Relaxed surfaces of HgMg2F6 (P42/mnm)

Miller indices refer to the conventional cell with roughly a = 4.8 Å, c = 9.7 Å. A slab's termination, or an adsorbate's site, needn't be the most stable one. Unless it was free, the lattice is the bulk crystal's, which may come from another functional.

A (100) slab (24 F, 4 Hg and 8 Mg atoms), relaxed in r2SCAN:
36
Lattice="4.8508 0 0 0 9.6773 0 0 0 23.6363" pbc="T T F"
F 0.555 1.887 7.059
F 0.555 7.79 7.059
F 0.853 4.839 7.418
Hg 0.021 0 7.907
Mg 0.135 3.285 8.297
Mg 0.135 6.392 8.297
F 3.817 1.809 9.083
F 3.958 4.839 9.068
F 3.817 7.868 9.083
F 1.472 3.041 9.654
F 1.472 6.637 9.654
F 1.55 0 9.754
Mg 2.485 1.612 10.555
Mg 2.485 8.066 10.555
Hg 2.54 4.839 10.769
F 3.327 0 11.394
F 3.599 2.969 11.575
F 3.599 6.709 11.575
F 1.174 1.87 12.062
F 1.174 7.807 12.062
F 0.902 4.839 12.242
Hg 0.115 0 12.867
Mg 0.06 3.227 13.082
Mg 0.06 6.45 13.082
F 3.976 4.839 13.882
F 3.897 1.798 13.982
F 3.897 7.879 13.982
F 1.533 0 14.568
F 1.392 3.03 14.553
F 1.392 6.648 14.553
Mg 2.561 1.553 15.34
Mg 2.561 8.124 15.34
Hg 2.446 4.839 15.729
F 3.279 0 16.218
F 2.981 2.952 16.577
F 2.981 6.726 16.577

A (100) slab with CO added as an adsorbate (1 C, 48 F, 8 Hg, 16 Mg and 1 O atoms), relaxed in r2SCAN with the first 48 atoms held:
74
Lattice="-9.7015 0 0 -4.8508 -9.6773 0 0 0 23.6363" pbc="T T F"
F -9.146 -7.79 5.809
F -4.295 -7.79 5.809
F -9.146 -1.887 5.809
F -4.295 -1.887 5.809
F -8.848 -4.839 6.168
F -3.997 -4.839 6.168
Hg -9.68 0 6.657
Hg -4.83 0 6.657
Mg -9.566 -6.392 7.047
Mg -4.716 -6.392 7.047
Mg -9.566 -3.285 7.047
Mg -4.716 -3.285 7.047
F -10.735 -7.868 7.833
F -5.884 -7.868 7.833
F -10.594 -4.839 7.818
F -5.743 -4.839 7.818
F -5.884 -1.809 7.833
F -1.034 -1.809 7.833
F -8.23 -6.637 8.404
F -3.379 -6.637 8.404
F -8.23 -3.041 8.404
F -3.379 -3.041 8.404
F -8.151 0 8.504
F -3.3 0 8.504
Mg -12.067 -8.066 9.305
Mg -7.216 -8.066 9.305
Mg -7.216 -1.612 9.305
Mg -2.365 -1.612 9.305
Hg -12.012 -4.839 9.519
Hg -7.161 -4.839 9.519
F -6.374 0 10.144
F -1.523 0 10.144
F -10.953 -6.709 10.325
F -6.102 -6.709 10.325
F -10.953 -2.969 10.325
F -6.102 -2.969 10.325
F -13.379 -7.807 10.812
F -8.528 -7.807 10.812
F -8.528 -1.87 10.812
F -3.677 -1.87 10.812
F -8.799 -4.839 10.992
F -3.949 -4.839 10.992
Hg -9.586 0 11.617
Hg -4.736 0 11.617
Mg -9.641 -6.45 11.832
Mg -4.791 -6.45 11.832
Mg -9.641 -3.227 11.832
Mg -4.791 -3.227 11.832
F -10.578 -4.845 12.616
F -5.736 -4.84 12.623
F -10.654 -7.876 12.742
F -5.784 -7.872 12.734
F -5.805 -1.799 12.726
F -0.961 -1.788 12.739
F -8.119 -9.654 13.268
F -8.309 -6.643 13.304
F -3.451 -6.647 13.302
F -3.463 -3.063 13.315
F -8.306 -3.042 13.308
F -8.18 -0.003 13.346
Mg -11.992 -8.137 14.095
Mg -7.125 -8.119 14.078
Mg -7.148 -1.559 14.076
Mg -2.326 -1.558 14.136
Hg -12.082 -4.87 14.458
Hg -7.25 -4.834 14.469
F -6.405 -9.66 14.973
F -6.389 -0.018 14.955
F -1.692 -3.012 15.25
F -6.717 -6.719 15.325
F -6.682 -2.941 15.318
F -11.61 -6.764 15.363
C -3.957 -1.383 15.991
O -4.435 -1.323 17.003

A (100) slab with CO added as an adsorbate (1 C, 48 F, 8 Hg, 16 Mg and 1 O atoms), relaxed in r2SCAN with the first 48 atoms held:
74
Lattice="-9.7015 0 0 -4.8508 -9.6773 0 0 0 23.6363" pbc="T T F"
F -9.146 -7.79 5.809
F -4.295 -7.79 5.809
F -9.146 -1.887 5.809
F -4.295 -1.887 5.809
F -8.848 -4.839 6.168
F -3.997 -4.839 6.168
Hg -9.68 0 6.657
Hg -4.83 0 6.657
Mg -9.566 -6.392 7.047
Mg -4.716 -6.392 7.047
Mg -9.566 -3.285 7.047
Mg -4.716 -3.285 7.047
F -10.735 -7.868 7.833
F -5.884 -7.868 7.833
F -10.594 -4.839 7.818
F -5.743 -4.839 7.818
F -5.884 -1.809 7.833
F -1.034 -1.809 7.833
F -8.23 -6.637 8.404
F -3.379 -6.637 8.404
F -8.23 -3.041 8.404
F -3.379 -3.041 8.404
F -8.151 0 8.504
F -3.3 0 8.504
Mg -12.067 -8.066 9.305
Mg -7.216 -8.066 9.305
Mg -7.216 -1.612 9.305
Mg -2.365 -1.612 9.305
Hg -12.012 -4.839 9.519
Hg -7.161 -4.839 9.519
F -6.374 0 10.144
F -1.523 0 10.144
F -10.953 -6.709 10.325
F -6.102 -6.709 10.325
F -10.953 -2.969 10.325
F -6.102 -2.969 10.325
F -13.379 -7.807 10.812
F -8.528 -7.807 10.812
F -8.528 -1.87 10.812
F -3.677 -1.87 10.812
F -8.799 -4.839 10.992
F -3.949 -4.839 10.992
Hg -9.586 0 11.617
Hg -4.736 0 11.617
Mg -9.641 -6.45 11.832
Mg -4.791 -6.45 11.832
Mg -9.641 -3.227 11.832
Mg -4.791 -3.227 11.832
F -10.584 -4.838 12.646
F -5.73 -4.838 12.624
F -10.645 -7.888 12.723
F -5.817 -7.877 12.72
F -5.813 -1.799 12.724
F -0.945 -1.79 12.723
F -8.167 -9.668 13.331
F -3.469 -6.682 13.302
F -8.315 -6.648 13.311
F -8.314 -3.029 13.311
F -3.468 -2.996 13.301
F -8.161 -0.009 13.323
Mg -11.979 -8.127 14.087
Mg -7.133 -8.123 14.095
Mg -7.132 -1.553 14.097
Mg -2.277 -1.548 14.088
Hg -7.291 -4.839 14.425
Hg -2.464 -4.837 14.492
F -6.408 -9.668 14.972
F -6.417 -0.006 14.98
F -11.512 -6.743 15.311
F -6.685 -6.708 15.317
F -6.681 -2.971 15.314
F -1.82 -2.928 15.32
C -4.36 -4.807 16.251
O -4.773 -4.787 17.293
